Relaxed surfaces of NaPb4S5 (I4/m)

Miller indices refer to the conventional cell with roughly a = 9.2 Å, c = 5.8 Å. A slab's termination, or an adsorbate's site, needn't be the most stable one. Unless it was free, the lattice is the bulk crystal's, which may come from another functional.

A (310) slab (4 Na, 16 Pb and 20 S atoms), relaxed in r2SCAN+rVV10:
40
Lattice="5.7966 0 0 2.8983 14.6192 0 0 0 23.6757" pbc="T T F"
S 5.797 0.042 7.379
S 2.899 2.921 7.471
Pb 5.797 2.931 7.503
Na 2.899 5.855 7.488
S 5.797 5.852 7.523
Pb 5.797 8.679 7.533
Pb 2.899 11.721 7.524
S 5.798 11.706 7.531
Pb 2.899 0.07 7.571
S 2.898 8.795 7.56
S 5.797 2.914 10.237
Pb 5.797 5.827 10.24
S 2.898 0.038 10.279
Na 5.797 0.015 10.311
Pb 2.898 2.918 10.31
Pb 2.898 8.747 10.325
S 5.796 8.804 10.303
S 2.899 11.723 10.266
Pb 5.797 11.775 10.312
S 2.898 5.841 10.384
S 2.898 2.93 13.292
Pb 2.899 0.025 13.351
Pb 5.796 2.944 13.436
Pb 2.898 5.854 13.365
S 5.797 5.858 13.438
S 2.898 8.734 13.396
Na 5.797 8.757 13.365
Pb 2.898 11.616 13.364
S 5.796 11.668 13.409
S 2.899 14.587 13.372
Pb 5.797 0.093 16.143
Pb 2.898 8.702 16.105
S 2.897 11.685 16.145
S 5.797 14.596 16.116
Na 2.898 2.916 16.188
S 5.796 2.919 16.153
Pb 5.796 5.841 16.173
S 2.898 5.851 16.205
Pb 5.796 11.669 16.151
S 5.797 8.73 16.297

A (001) slab (4 Na, 16 Pb and 20 S atoms), relaxed in r2SCAN+rVV10:
40
Lattice="9.246 0 0 0 9.246 0 0 0 23.5149" pbc="T T F"
S 4.623 4.623 7.35
Na 0 0 7.474
S 6.466 0.899 7.481
Pb 3.728 1.868 7.454
S 0.899 2.78 7.481
Pb 7.378 3.728 7.454
Pb 1.868 5.518 7.454
S 8.347 6.466 7.481
Pb 5.518 7.378 7.454
S 2.78 8.347 7.481
Pb 6.509 0.907 10.226
S 3.718 1.859 10.168
Pb 0.907 2.737 10.226
S 7.387 3.718 10.168
S 1.859 5.528 10.168
Pb 8.339 6.509 10.226
S 5.528 7.387 10.168
Pb 2.737 8.339 10.226
S 0 0 10.344
Na 4.623 4.623 10.264
S 4.623 4.623 13.171
Na 0 0 13.251
S 6.482 0.905 13.347
Pb 3.716 1.886 13.289
S 0.905 2.764 13.347
Pb 7.36 3.716 13.289
Pb 1.886 5.53 13.289
S 8.341 6.482 13.347
Pb 5.53 7.36 13.289
S 2.764 8.341 13.347
S 3.724 1.843 16.034
S 7.403 3.724 16.034
Na 4.623 4.623 16.041
S 1.843 5.522 16.034
S 5.522 7.403 16.034
Pb 6.491 0.895 16.061
Pb 0.895 2.755 16.061
Pb 8.351 6.491 16.061
Pb 2.755 8.351 16.061
S 0 0 16.165

A (100) slab (3 Na, 12 Pb and 15 S atoms), relaxed in r2SCAN+rVV10:
30
Lattice="5.7966 0 0 0 9.246 0 0 0 27.8422" pbc="T T F"
Pb 0 5.43 7.517
S 2.898 5.486 7.603
S 0 2.885 8.403
Pb 2.898 2.834 8.467
S 2.898 0.004 9.373
Na 0 0.106 9.359
S 0 6.491 10.058
Pb 2.898 6.631 10.095
S 2.898 3.691 11.083
Pb 0 3.72 11.176
Pb 2.898 0.869 12.013
S 0 0.959 12.105
Pb 0 7.339 13.028
S 2.898 7.379 12.97
S 0 4.623 13.921
Na 2.898 4.623 13.921
Pb 0 1.907 14.814
S 2.898 1.867 14.872
S 0 8.287 15.738
Pb 2.898 8.377 15.829
Pb 0 5.526 16.666
S 2.898 5.555 16.759
Pb 2.898 2.615 17.748
S 0 2.755 17.785
Na 0 9.14 18.484
S 2.898 9.242 18.469
S 0 6.361 19.439
Pb 2.898 6.412 19.375
S 2.898 3.76 20.24
Pb 0 3.816 20.325

A (110) slab (4 Na, 16 Pb and 20 S atoms), relaxed in r2SCAN+rVV10:
40
Lattice="5.7966 0 0 0 13.0758 0 0 0 27.8958" pbc="T T F"
Na 0 0.017 7.543
S 2.898 12.964 7.54
Pb 2.898 2.343 8.698
S 0 2.521 8.777
S 2.898 9.116 8.847
Pb 0 9.078 8.854
Pb 0 5.094 9.898
S 0 11.587 9.949
Pb 2.898 11.651 9.868
S 2.898 5.225 10.115
S 2.898 1.287 11.247
Pb 2.898 7.785 11.305
S 0 7.908 11.311
Pb 0 1.319 11.357
S 0 3.984 12.402
Pb 2.898 3.995 12.566
Pb 0 10.512 12.745
S 2.898 10.472 12.671
Na 2.898 0.021 13.947
Na 0 6.517 13.948
S 2.898 6.513 13.932
S 0 0.025 13.964
S 0 9.141 15.225
Pb 2.898 9.102 15.151
Pb 0 2.543 15.329
S 2.898 2.554 15.494
Pb 2.898 5.219 16.539
S 0 5.251 16.649
S 2.898 11.706 16.585
Pb 0 11.828 16.591
S 0 1.313 17.781
S 2.898 8.026 17.947
Pb 2.898 1.444 17.998
Pb 0 7.962 18.027
S 0 10.498 19.049
Pb 2.898 10.535 19.042
S 2.898 4.016 19.119
Pb 0 4.195 19.198
Na 2.898 6.521 20.353
S 0 6.65 20.356
